Relaxed structures from a DFT study of Ru on Al's site at the antiphase boundary on (112) in NiAl (Pm-3m)

They can include metastable forms and reference structures, such as a clean host or a free molecule. Learned potentials proposed many of the starting structures, and made any amorphous part.

A guest at one site (Al83Ni84Ru), relaxed in r2SCAN:
168
Lattice="8.1003 0 0 0 9.9208 0 -2.0251 -2.4997 24.6949" pbc="T T T"
Al 2.024 0.85 0.507
Al 6.076 0.852 0.504
Ni 2.025 3.329 0.516
Ni 6.074 3.332 0.516
Al 2.024 5.809 0.514
Al 6.077 5.811 0.511
Ni 2.023 8.289 0.515
Ni 6.076 8.293 0.513
Ni 0 1.677 1.685
Ni 4.05 1.689 1.673
Al 0 4.161 1.689
Al 4.05 4.166 1.683
Ni 0.001 6.639 1.686
Ni 4.05 6.645 1.681
Al 0 9.118 1.69
Al 4.05 9.127 1.672
Ni 2.026 0.038 2.841
Ni 6.074 0.038 2.841
Al 2.023 2.516 2.857
Al 6.078 2.517 2.856
Ni 2.028 4.999 2.861
Ni 6.073 5 2.861
Al 2.018 7.475 2.854
Al 6.083 7.475 2.853
Al 0 0.869 4.029
Al 4.05 0.878 4.012
Ni 0 3.346 4.03
Ni 4.05 3.354 4.017
Al 0 5.83 4.041
Al 4.05 5.838 4.025
Ni 4.05 8.312 3.992
Ni 0 8.297 4.053
Ni 2.036 1.709 5.203
Ni 6.065 1.709 5.203
Al 2.021 4.193 5.196
Al 6.079 4.192 5.196
Ni 2.015 6.674 5.206
Ni 6.085 6.674 5.205
Al 2.031 9.158 5.169
Al 6.069 9.158 5.169
Al 4.05 7.503 6.339
Ni -0.001 0.057 6.356
Ni 4.05 0.095 6.356
Al 0 2.529 6.382
Al 4.05 2.545 6.364
Ni 0 5.026 6.392
Ni 4.05 5.035 6.362
Al -0.001 7.513 6.482
Ni 2.051 3.379 7.517
Ni 6.05 3.38 7.517
Ni 2.104 8.358 7.45
Ni 5.995 8.36 7.453
Al 1.983 0.879 7.562
Al 6.116 0.881 7.561
Al 2.028 5.872 7.551
Al 6.072 5.873 7.551
Ru 0.001 -0.877 8.749
Al 4.048 -0.717 8.711
Ni 4.05 1.776 8.719
Al 0 4.108 8.697
Al 4.05 4.236 8.707
Ni 4.05 6.738 8.736
Ni 0 1.696 8.789
Ni 0 6.485 8.857
Al 1.973 7.708 9.822
Al 6.128 7.705 9.823
Ni 2.115 0.262 9.877
Ni 5.983 0.256 9.872
Al 2.048 2.701 9.88
Al 6.053 2.698 9.881
Ni 2.078 5.147 9.861
Ni 6.022 5.146 9.86
Al -0.002 0.329 10.92
Al 4.051 0.862 11.031
Al 0 5.335 11.033
Al 4.05 5.82 10.992
Ni 4.051 3.377 11.095
Ni 4.05 8.264 11.065
Ni 0.001 2.852 11.154
Ni 0 7.776 11.185
Ni 1.953 -0.784 12.257
Ni 6.148 -0.784 12.256
Ni 1.925 4.173 12.284
Ni 6.178 4.171 12.283
Al 1.918 1.686 12.36
Al 6.184 1.685 12.361
Al 1.949 6.66 12.355
Al 6.153 6.659 12.356
Ni 4.05 2.307 13.421
Ni 4.05 7.279 13.437
Al 4.05 -0.176 13.469
Al 4.051 4.785 13.451
Al 0 -0.076 13.565
Ni 0.001 2.474 13.623
Al 0 4.892 13.616
Ni 0.001 7.414 13.611
Ni 2.043 0.772 14.636
Ni 6.057 0.771 14.636
Ni 2.056 5.732 14.637
Ni 6.044 5.731 14.637
Al 2.052 3.259 14.658
Al 6.049 3.259 14.659
Al 2.045 8.221 14.654
Al 6.055 8.22 14.654
Ni 4.05 -0.887 15.835
Al 4.05 1.596 15.806
Ni 4.051 4.079 15.832
Al 4.051 6.558 15.812
Ni 0 -0.908 15.862
Al 0 1.58 15.858
Ni 0.001 4.049 15.886
Al 0 6.545 15.86
Al 2.029 -0.053 17
Al 6.071 -0.054 17.001
Ni 2.038 2.421 17.004
Ni 6.062 2.42 17.005
Al 2.032 4.909 17.003
Al 6.069 4.908 17.004
Ni 2.038 7.382 17.004
Ni 6.062 7.381 17.004
Al -0.001 -1.711 18.186
Al 4.051 -1.69 18.176
Ni 0 0.762 18.177
Ni 4.049 0.794 18.168
Al 0 3.247 18.194
Al 4.05 3.27 18.175
Ni 0 5.723 18.175
Ni 4.05 5.755 18.177
Al 2.025 1.62 19.349
Al 6.075 1.618 19.349
Al 2.024 6.581 19.349
Al 6.076 6.58 19.349
Ni 2.026 -0.855 19.354
Ni 6.074 -0.857 19.357
Ni 2.028 4.105 19.355
Ni 6.073 4.102 19.358
Al -0.001 -0.03 20.524
Al 4.05 -0.02 20.518
Ni 0 2.448 20.527
Ni 4.05 2.462 20.515
Al 0 4.93 20.524
Al 4.05 4.94 20.521
Ni 0 7.407 20.524
Ni 4.05 7.422 20.516
Al 2.025 -1.671 21.691
Al 6.075 -1.673 21.694
Ni 2.024 0.81 21.691
Ni 6.076 0.808 21.694
Al 2.025 3.289 21.694
Al 6.075 3.287 21.696
Ni 2.024 5.77 21.694
Ni 6.077 5.769 21.694
Ni 0 -0.843 22.865
Ni 4.05 -0.837 22.856
Al 0 1.638 22.867
Al 4.05 1.643 22.864
Ni 0 4.119 22.867
Ni 4.051 4.124 22.86
Al -0.001 6.599 22.866
Al 4.051 6.603 22.863
Al 2.026 -0.003 24.031
Al 6.074 -0.006 24.037
Ni 2.025 2.474 24.035
Ni 6.076 2.471 24.037
Al 2.026 4.956 24.035
Al 6.074 4.953 24.038
Ni 2.024 7.437 24.03
Ni 6.076 7.434 24.037

A guest at one site (Al83Ni84Ru), relaxed in r2SCAN:
168
Lattice="8.1003 0 0 0 9.9208 0 -2.0251 -2.4997 24.6949" pbc="T T T"
Al 2.027 0.834 0.507
Al 6.077 0.833 0.508
Ni 2.026 3.314 0.508
Ni 6.076 3.314 0.51
Al 2.025 5.794 0.508
Al 6.077 5.793 0.51
Ni 2.026 8.275 0.511
Ni 6.076 8.275 0.512
Ni 0.002 1.66 1.675
Ni 4.051 1.658 1.678
Al 0.002 4.14 1.678
Al 4.051 4.138 1.679
Ni 0.001 6.62 1.678
Ni 4.051 6.616 1.68
Al 0.001 9.101 1.678
Al 4.051 9.098 1.68
Ni 2.027 0.006 2.85
Ni 6.076 0.005 2.848
Al 2.025 2.487 2.846
Al 6.078 2.486 2.847
Al 2.025 7.447 2.849
Ni 2.026 4.968 2.853
Ni 6.077 4.966 2.852
Al 6.077 7.446 2.85
Al 0.001 0.835 4.019
Al 4.052 0.829 4.019
Ni 0.001 3.315 4.017
Ni 4.051 3.308 4.014
Al 0.001 5.797 4.02
Al 4.052 5.789 4.026
Ni 0.001 8.28 4.019
Ni 4.051 8.262 4.019
Ni 2.027 1.662 5.183
Ni 6.075 1.661 5.184
Al 2.027 4.142 5.19
Al 6.076 4.141 5.19
Ni 2.032 6.625 5.194
Ni 6.072 6.626 5.196
Al 2.027 9.104 5.184
Al 6.075 9.103 5.184
Ni 0.001 0.008 6.366
Ni 4.051 0.005 6.36
Al 0.001 2.492 6.353
Al 4.051 2.481 6.361
Ni 0.001 4.983 6.357
Ni 4.051 4.961 6.375
Al 4.051 7.443 6.378
Al 0.001 7.456 6.358
Al 2.036 0.836 7.519
Al 6.067 0.836 7.519
Ni 2.031 3.313 7.525
Ni 6.071 3.313 7.525
Al 2.029 5.798 7.53
Al 6.073 5.797 7.53
Ni 2.013 8.288 7.513
Ni 6.089 8.286 7.514
Ni 0.001 1.652 8.646
Al 4.051 -0.859 8.708
Ni 4.051 1.647 8.734
Al 0.001 4.13 8.692
Al 4.051 4.089 8.714
Ni 0.001 6.631 8.685
Ni 4.051 6.579 8.748
Al 0.001 -0.803 8.778
Ni 2.032 0.035 9.807
Ni 6.071 0.034 9.807
Ni 2.022 4.98 9.825
Ni 6.08 4.98 9.824
Al 2.022 7.508 9.842
Al 6.079 7.507 9.843
Al 1.968 2.516 9.869
Al 6.135 2.515 9.869
Al 4.052 0.626 10.98
Al 4.051 5.577 10.993
Al 0 5.731 10.951
Ni 4.051 3.092 11.067
Ni 0.001 3.378 11.109
Ni 4.05 8.034 11.096
Ni 0.001 8.13 11.129
Ru 0.003 0.831 11.159
Ni 2.073 -0.727 12.26
Ni 6.028 -0.728 12.258
Ni 2.082 4.271 12.291
Ni 6.021 4.27 12.291
Al 2.001 1.759 12.375
Al 6.103 1.757 12.376
Al 2.046 6.74 12.392
Al 6.057 6.739 12.393
Al 0 -0.082 13.447
Al 4.052 -0.052 13.548
Ni 0.002 2.45 13.549
Ni 4.052 2.435 13.519
Al 0.001 4.876 13.491
Al 4.052 4.907 13.563
Ni 0.002 7.37 13.55
Ni 4.051 7.444 13.552
Ni 2.028 0.829 14.662
Ni 6.075 0.829 14.664
Al 2.037 3.317 14.664
Al 6.066 3.316 14.665
Ni 2.016 5.788 14.65
Ni 6.087 5.788 14.651
Al 2.022 8.284 14.669
Al 6.08 8.283 14.669
Ni 0.001 -0.83 15.815
Al 0.001 1.635 15.84
Al 4.051 1.643 15.843
Ni 0.001 4.096 15.83
Al 0.001 6.594 15.847
Al 4.051 6.601 15.846
Ni 4.051 -0.847 15.871
Ni 4.051 4.114 15.874
Al 2.022 -0.011 17.012
Al 6.08 -0.012 17.013
Ni 2.024 2.468 17.015
Ni 6.079 2.467 17.015
Al 2.02 4.951 17.008
Al 6.083 4.95 17.008
Ni 2.022 7.425 17.01
Ni 6.08 7.425 17.01
Al 0.001 -1.658 18.175
Al 4.051 -1.669 18.19
Ni 0.001 0.822 18.18
Ni 4.051 0.812 18.176
Al 0.001 3.301 18.182
Al 4.051 3.293 18.192
Ni 0.001 5.785 18.188
Ni 4.052 5.771 18.182
Ni 2.023 -0.832 19.358
Ni 6.079 -0.832 19.358
Al 2.026 1.646 19.354
Al 6.076 1.645 19.354
Ni 2.022 4.131 19.356
Ni 6.08 4.131 19.356
Al 2.026 6.608 19.352
Al 6.077 6.608 19.353
Al 0.001 -0.002 20.522
Al 4.051 -0.009 20.522
Ni 0.001 2.477 20.523
Ni 4.051 2.47 20.523
Al 0.001 4.958 20.525
Al 4.051 4.951 20.525
Ni 0.002 7.441 20.526
Ni 4.051 7.429 20.524
Al 2.028 -1.662 21.694
Al 6.075 -1.662 21.694
Ni 2.026 0.819 21.694
Ni 6.075 0.819 21.695
Al 2.026 3.298 21.695
Al 6.076 3.298 21.694
Ni 2.027 5.779 21.694
Ni 6.076 5.779 21.695
Ni 0.002 -0.838 22.858
Ni 4.052 -0.839 22.864
Al 0.001 1.644 22.863
Al 4.051 1.642 22.864
Ni 0.001 4.125 22.861
Ni 4.051 4.121 22.865
Al 0.001 6.604 22.865
Al 4.051 6.602 22.866
Al 2.026 -0.012 24.033
Al 6.077 -0.011 24.033
Ni 2.026 2.469 24.034
Ni 6.076 2.467 24.032
Al 2.026 4.949 24.035
Al 6.077 4.949 24.034
Ni 2.027 7.429 24.034
Ni 6.077 7.43 24.033

A guest at one site (Al83Ni84Ru), relaxed in r2SCAN:
168
Lattice="8.1003 0 0 0 9.9208 0 -2.0251 -2.4997 24.6949" pbc="T T T"
Al 2.028 0.827 0.508
Al 6.078 0.826 0.508
Ni 2.028 3.308 0.507
Ni 6.077 3.309 0.511
Al 2.028 5.787 0.513
Al 6.078 5.787 0.514
Ni 2.028 8.266 0.515
Ni 6.077 8.264 0.51
Ni 0.002 1.647 1.672
Ni 4.054 1.648 1.674
Al 0.003 4.13 1.68
Al 4.052 4.131 1.68
Ni 0.004 6.608 1.685
Ni 4.052 6.609 1.686
Al 0.003 9.088 1.678
Al 4.052 9.088 1.678
Ni 2.028 -0.004 2.847
Ni 6.078 -0.015 2.844
Al 2.027 2.474 2.841
Al 6.078 2.472 2.844
Ni 2.028 4.951 2.856
Ni 6.078 4.952 2.856
Al 2.028 7.43 2.853
Al 6.079 7.427 2.852
Al 0.001 0.816 4.006
Al 4.055 0.816 4.006
Ni 0.004 3.29 4.011
Ni 4.051 3.291 4.011
Al 0.006 5.77 4.031
Al 4.05 5.77 4.031
Ni 0.001 8.258 4.022
Ni 4.056 8.257 4.02
Ni 2.028 1.639 5.171
Ni 6.078 1.637 5.177
Al 2.027 4.12 5.196
Al 6.078 4.117 5.186
Ni 2.028 6.609 5.201
Ni 6.078 6.59 5.193
Al 2.028 9.085 5.175
Al 6.078 9.075 5.18
Ni 0.001 -0.02 6.336
Ni 4.055 -0.02 6.335
Al -0.002 2.461 6.345
Al 4.058 2.461 6.345
Ni 0 4.928 6.39
Ni 4.056 4.928 6.388
Al 0.003 7.41 6.358
Al 4.053 7.411 6.358
Al 2.028 0.846 7.522
Al 6.077 0.794 7.515
Ni 2.027 3.287 7.507
Ni 6.078 3.303 7.521
Al 2.028 5.778 7.523
Al 6.078 5.752 7.533
Ni 6.078 8.22 7.5
Ni 2.028 8.273 7.488
Ni -0.014 1.585 8.643
Ni 4.07 1.587 8.645
Ni -0.014 6.561 8.717
Ni 4.069 6.56 8.717
Al -0.018 9.036 8.684
Al 4.074 9.036 8.684
Al 0.065 4.032 8.776
Al 3.99 4.032 8.776
Ni 2.028 -0.054 9.72
Al 6.079 2.49 9.818
Ni 6.079 4.935 9.81
Ni 2.027 5.079 9.826
Al 2.028 7.498 9.821
Al 6.078 7.472 9.835
Ni 6.079 0.007 9.85
Ru 2.027 2.493 10.05
Al 3.981 0.749 10.937
Al 0.075 0.752 10.938
Al -0.018 5.671 10.996
Al 4.074 5.669 10.996
Ni 4.071 8.148 11.099
Ni -0.015 8.151 11.098
Ni -0.118 3.218 11.198
Ni 4.174 3.214 11.196
Ni 2.028 -0.605 12.23
Ni 2.03 4.348 12.228
Ni 6.076 -0.621 12.286
Ni 6.078 4.395 12.316
Al 2.028 1.887 12.406
Al 6.077 1.85 12.389
Al 2.029 6.823 12.377
Al 6.076 6.834 12.413
Al 0.001 -0.042 13.512
Al 4.054 -0.039 13.513
Al 0.008 4.912 13.544
Al 4.048 4.914 13.545
Ni 0.002 2.459 13.606
Ni 4.053 2.462 13.607
Ni 0.01 7.425 13.568
Ni 4.046 7.429 13.571
Ni 2.027 0.868 14.629
Ni 2.028 5.828 14.625
Ni 6.078 0.861 14.654
Al 2.027 3.361 14.692
Al 6.078 3.362 14.688
Ni 6.078 5.833 14.667
Al 2.027 8.324 14.669
Al 6.078 8.324 14.679
Ni 0.009 -0.809 15.86
Ni 4.045 -0.809 15.86
Al 0.005 1.662 15.868
Al 4.049 1.662 15.868
Ni 0.006 4.147 15.88
Ni 4.049 4.147 15.879
Al 0.008 6.629 15.854
Al 4.048 6.63 15.855
Al 2.027 0.02 17.016
Al 6.078 0.01 17.018
Ni 2.027 2.496 17.032
Ni 6.077 2.485 17.022
Al 2.028 4.983 17.017
Al 6.078 4.974 17.022
Ni 6.078 7.442 17.012
Ni 2.028 7.46 17.022
Al 0.001 -1.644 18.191
Al 4.054 -1.644 18.191
Ni 0.002 0.834 18.196
Ni 4.053 0.833 18.193
Al 0.001 3.314 18.201
Al 4.053 3.314 18.201
Ni 0.004 5.794 18.19
Ni 4.05 5.795 18.19
Ni 2.028 -0.812 19.367
Ni 6.078 -0.816 19.365
Al 2.028 1.663 19.364
Al 6.078 1.66 19.363
Ni 2.028 4.149 19.367
Ni 6.077 4.145 19.367
Al 2.027 6.625 19.36
Al 6.078 6.623 19.358
Al 0.001 0.003 20.532
Al 4.054 0.004 20.531
Ni 0.001 2.484 20.532
Ni 4.053 2.484 20.532
Al 0.002 4.964 20.532
Al 4.053 4.965 20.533
Ni 0.002 7.443 20.528
Ni 4.053 7.444 20.527
Al 2.027 -1.656 21.699
Al 6.078 -1.654 21.699
Ni 2.028 0.823 21.7
Ni 6.077 0.827 21.705
Al 2.028 3.305 21.7
Al 6.077 3.306 21.701
Ni 2.027 5.787 21.699
Ni 6.078 5.788 21.702
Ni 0.003 -0.834 22.867
Ni 4.053 -0.836 22.864
Al 0.003 1.645 22.869
Al 4.052 1.646 22.869
Ni 0.002 4.123 22.867
Ni 4.053 4.125 22.869
Al 0.003 6.605 22.87
Al 4.052 6.605 22.868
Al 2.028 -0.014 24.036
Al 6.077 -0.014 24.036
Ni 2.028 2.464 24.036
Ni 6.078 2.465 24.036
Al 2.026 4.945 24.039
Al 6.079 4.945 24.04
Ni 2.028 7.426 24.035
Ni 6.078 7.427 24.036

A guest at one site (Al83Ni84Ru), relaxed in r2SCAN:
168
Lattice="8.1003 0 0 0 9.9208 0 -2.0251 -2.4997 24.6949" pbc="T T T"
Al 2.024 0.869 0.511
Al 6.076 0.873 0.506
Ni 2.024 3.347 0.52
Ni 6.074 3.352 0.519
Al 2.024 5.827 0.517
Al 6.076 5.832 0.512
Ni 2.023 8.307 0.518
Ni 6.076 8.314 0.516
Ni 0 1.704 1.691
Ni 4.049 1.72 1.678
Al -0.001 4.188 1.695
Al 4.05 4.196 1.684
Ni 0.001 6.664 1.688
Ni 4.049 6.676 1.684
Al -0.001 9.144 1.697
Al 4.05 9.158 1.67
Ni 2.027 0.074 2.844
Ni 6.072 0.075 2.843
Al 2.02 2.552 2.864
Al 6.079 2.553 2.862
Ni 2.029 5.035 2.864
Ni 6.072 5.037 2.864
Al 2.015 7.511 2.859
Al 6.085 7.512 2.857
Al -0.001 0.91 4.036
Al 4.05 0.924 4.016
Ni 0 3.387 4.046
Ni 4.05 3.402 4.017
Al 0 5.873 4.044
Al 4.05 5.884 4.026
Ni 4.05 8.359 3.984
Ni -0.001 8.34 4.071
Ni 2.038 1.757 5.213
Ni 6.062 1.757 5.211
Al 2.022 4.245 5.202
Al 6.077 4.244 5.202
Ni 2.015 6.724 5.211
Ni 6.085 6.723 5.209
Al 2.031 9.213 5.172
Al 6.069 9.212 5.172
Al 4.05 7.571 6.321
Ni -0.002 0.115 6.37
Ni 4.049 0.167 6.364
Al -0.001 2.572 6.391
Al 4.05 2.613 6.359
Ni -0.001 5.079 6.394
Ni 4.05 5.105 6.366
Al -0.001 7.561 6.502
Ni 2.125 8.429 7.439
Ni 5.975 8.432 7.442
Ni 2.069 3.449 7.525
Ni 6.031 3.452 7.525
Al 1.985 0.945 7.599
Al 6.112 0.947 7.598
Al 2.026 5.95 7.571
Al 6.074 5.951 7.571
Al -0.001 4.125 8.629
Ru 0.001 -0.868 8.734
Al 4.048 -0.563 8.726
Ni 4.05 1.92 8.713
Al 4.05 4.384 8.724
Ni 4.05 6.887 8.71
Ni -0.001 1.697 8.797
Ni 0 6.463 8.877
Al 1.985 7.849 9.85
Al 2.053 2.85 9.936
Al 6.047 2.847 9.936
Ni 2.087 5.309 9.946
Ni 6.013 5.307 9.945
Al 6.116 7.847 9.85
Ni 2.092 0.416 9.988
Ni 6.004 0.41 9.983
Al -0.002 0.008 10.983
Al 4.05 1.183 11.009
Al 4.051 6.156 10.972
Ni 4.049 8.621 11.035
Ni 4.05 3.715 11.064
Al 0 5.002 11.051
Ni 0 7.472 11.131
Ni 0.001 2.531 11.15
Ni 1.887 -0.97 12.309
Ni 6.213 -0.972 12.307
Ni 1.875 3.992 12.319
Ni 6.228 3.989 12.318
Al 1.873 1.519 12.372
Al 6.228 1.517 12.372
Al 1.882 6.489 12.357
Al 6.22 6.487 12.357
Ni 4.05 2.315 13.33
Ni 4.05 7.272 13.32
Al 4.05 -0.177 13.383
Al 4.051 4.789 13.376
Al -0.001 -0.112 13.636
Ni 0 2.434 13.637
Ni 0 7.391 13.617
Al 0 4.85 13.665
Ni 2.065 5.68 14.641
Ni 6.035 5.679 14.641
Ni 2.059 0.717 14.652
Ni 6.04 0.716 14.652
Al 2.062 3.203 14.66
Al 6.039 3.202 14.661
Al 2.06 8.163 14.653
Al 6.04 8.162 14.653
Ni 4.05 -0.907 15.801
Al 4.05 1.572 15.786
Ni 4.05 4.056 15.799
Al 4.05 6.534 15.784
Ni 0 -0.971 15.89
Al -0.001 1.532 15.872
Ni 0.001 3.986 15.906
Al 0 6.498 15.867
Al 2.033 -0.09 17.003
Al 6.066 -0.092 17.004
Ni 2.042 2.385 17.004
Ni 6.057 2.384 17.005
Al 2.035 4.874 17
Al 6.065 4.872 17.001
Ni 2.044 7.348 17
Ni 6.057 7.346 17
Al -0.001 -1.749 18.197
Al 4.05 -1.709 18.165
Ni -0.001 0.722 18.182
Ni 4.049 0.78 18.165
Al -0.001 3.21 18.203
Al 4.05 3.253 18.165
Ni 0 5.683 18.177
Ni 4.05 5.739 18.166
Al 2.025 1.601 19.349
Al 2.025 6.562 19.347
Al 6.075 6.561 19.347
Ni 2.027 -0.874 19.355
Ni 6.072 -0.876 19.357
Al 6.074 1.599 19.35
Ni 2.029 4.086 19.353
Ni 6.071 4.083 19.356
Al -0.001 -0.046 20.528
Al 4.05 -0.027 20.517
Ni 0 2.432 20.534
Ni 4.05 2.457 20.512
Al -0.001 4.915 20.526
Al 4.05 4.934 20.517
Ni -0.001 7.391 20.532
Ni 4.05 7.417 20.513
Al 2.026 -1.675 21.691
Al 6.074 -1.677 21.695
Ni 2.023 0.806 21.691
Ni 6.076 0.804 21.696
Al 2.026 3.285 21.694
Al 6.074 3.284 21.696
Ni 2.023 5.766 21.692
Ni 6.077 5.765 21.694
Ni -0.001 -0.841 22.87
Ni 4.05 -0.83 22.857
Al 0 1.641 22.872
Al 4.05 1.649 22.864
Ni 0 4.121 22.87
Ni 4.051 4.131 22.859
Al -0.001 6.601 22.87
Al 4.051 6.609 22.862
Al 2.026 0.009 24.033
Al 6.073 0.005 24.04
Ni 2.024 2.487 24.036
Ni 6.076 2.482 24.038
Al 2.027 4.968 24.036
Al 6.073 4.965 24.039
Ni 2.024 7.449 24.029
Ni 6.076 7.445 24.04

A guest at one site (Al83Ni84Ru), relaxed in r2SCAN:
168
Lattice="8.1003 0 0 0 9.9208 0 -2.0251 -2.4997 24.6949" pbc="T T T"
Ru 2.027 0.831 0.509
Al 6.078 0.832 0.504
Ni 6.077 3.31 0.494
Ni 2.026 3.391 0.513
Al 2.027 5.792 0.504
Al 6.077 5.793 0.504
Ni 2.028 8.194 0.504
Ni 6.078 8.276 0.521
Al 0.057 9.148 1.643
Al 3.999 9.148 1.643
Ni -0.053 1.69 1.714
Ni 4.109 1.689 1.714
Al -0.008 4.156 1.68
Al 4.062 4.156 1.68
Ni -0.009 6.641 1.677
Ni 4.065 6.641 1.678
Ni 6.079 -0.001 2.841
Al 2.028 2.443 2.79
Ni 6.078 4.994 2.849
Al 6.078 7.464 2.839
Ni 2.029 -0.02 2.926
Al 6.079 2.503 2.861
Ni 2.028 4.952 2.856
Al 2.028 7.435 2.853
Al -0.006 0.837 4.03
Al 4.062 0.837 4.03
Ni 0.011 3.312 4.013
Ni 4.046 3.313 4.013
Al 0.004 5.8 4.016
Al 4.051 5.8 4.016
Ni -0.005 8.279 4.001
Ni 4.061 8.279 4
Ni 2.028 1.671 5.186
Ni 6.078 1.673 5.203
Al 2.028 4.142 5.18
Al 6.078 4.151 5.178
Ni 2.028 6.617 5.188
Ni 6.078 6.64 5.18
Al 2.028 9.1 5.2
Al 6.078 9.112 5.184
Ni 4.055 4.975 6.35
Ni 0 0.019 6.368
Ni 4.056 0.019 6.368
Al 0.005 2.493 6.364
Al 4.051 2.493 6.364
Ni 0 4.976 6.351
Al 0.003 7.453 6.357
Al 4.053 7.453 6.357
Al 2.028 0.845 7.525
Al 6.078 0.848 7.528
Ni 2.028 3.323 7.505
Ni 6.078 3.334 7.506
Al 2.028 5.802 7.521
Al 6.078 5.809 7.517
Ni 2.028 8.285 7.51
Ni 6.078 8.29 7.509
Al 0.003 -0.845 8.704
Al 4.052 -0.845 8.704
Ni 0.003 1.649 8.73
Ni 4.053 1.649 8.732
Al 0.004 4.118 8.698
Al 4.052 4.117 8.698
Ni 0.003 6.609 8.726
Ni 4.052 6.609 8.726
Ni 2.027 0.046 9.814
Ni 6.078 0.047 9.812
Al 2.028 2.56 9.839
Al 6.078 2.561 9.836
Ni 2.028 5.008 9.811
Ni 6.079 5.009 9.806
Al 2.028 7.519 9.84
Al 6.078 7.519 9.838
Al 0.002 0.67 10.988
Al 4.053 0.666 10.987
Al 0.002 5.63 10.985
Al 4.054 5.627 10.985
Ni 0.002 3.139 11.103
Ni 4.054 3.135 11.105
Ni 0.001 8.099 11.105
Ni 4.055 8.095 11.107
Ni 2.029 -0.662 12.264
Ni 6.077 -0.656 12.264
Ni 2.029 4.298 12.263
Ni 6.076 4.304 12.261
Al 2.028 1.807 12.382
Al 6.077 1.812 12.382
Al 2.028 6.766 12.383
Al 6.078 6.772 12.382
Al 0.003 -0.083 13.53
Al 4.052 -0.083 13.531
Al 0.003 4.876 13.53
Al 4.052 4.876 13.532
Ni 0.003 2.428 13.555
Ni 4.051 2.43 13.558
Ni 0.004 7.391 13.557
Ni 4.052 7.389 13.56
Ni 2.027 0.826 14.638
Ni 6.078 0.827 14.636
Ni 2.027 5.786 14.641
Ni 6.078 5.788 14.639
Al 2.026 3.317 14.669
Al 6.078 3.318 14.67
Al 2.027 8.278 14.668
Al 6.078 8.28 14.667
Al 0.002 1.631 15.844
Al 4.053 1.628 15.845
Al 0.002 6.589 15.844
Al 4.052 6.586 15.846
Ni 0.003 -0.853 15.859
Ni 4.052 -0.855 15.86
Ni 0.002 4.107 15.86
Ni 4.052 4.102 15.864
Al 2.026 -0.016 17.003
Al 6.078 -0.015 17.003
Ni 2.027 2.457 17.014
Ni 6.077 2.457 17.015
Al 2.026 4.942 17.009
Al 6.079 4.942 17.008
Ni 2.027 7.417 17.009
Ni 6.077 7.417 17.008
Al 0.002 -1.673 18.184
Al 4.052 -1.676 18.18
Ni 0.002 0.808 18.179
Ni 4.052 0.806 18.178
Al 0.002 3.289 18.187
Al 4.052 3.284 18.191
Ni 0.002 5.772 18.182
Ni 4.052 5.761 18.181
Ni 2.03 -0.839 19.345
Ni 6.074 -0.84 19.345
Al 2.025 6.597 19.348
Al 6.079 6.597 19.347
Al 2.026 1.637 19.355
Al 6.078 1.637 19.354
Ni 2.03 4.125 19.362
Ni 6.075 4.125 19.363
Al 0.002 -0.008 20.507
Al 4.052 -0.019 20.519
Ni 0.002 2.474 20.519
Ni 4.052 2.453 20.526
Al 4.052 4.941 20.525
Al 0.002 4.95 20.524
Ni 0.001 7.421 20.522
Ni 4.052 7.42 20.503
Al 2.035 -1.671 21.676
Al 6.068 -1.672 21.676
Ni 2.035 0.803 21.702
Ni 6.068 0.804 21.701
Al 2.025 3.286 21.691
Al 6.079 3.285 21.692
Ni 2.019 5.77 21.69
Ni 6.084 5.77 21.69
Ni 0 -0.825 22.784
Ni 0.002 4.13 22.849
Al 4.052 6.581 22.845
Ni 4.052 -0.835 22.863
Al 0.002 1.646 22.853
Al 4.052 1.62 22.866
Ni 4.052 4.091 22.855
Al 0.002 6.638 22.917
Ni 2.039 2.442 24.027
Ni 6.065 2.443 24.027
Al 2.037 4.929 24.025
Al 6.068 4.929 24.025
Ni 2.082 7.395 23.987
Ni 6.022 7.396 23.987
Al -1.969 -0.063 24.061
Al 1.972 -0.063 24.061
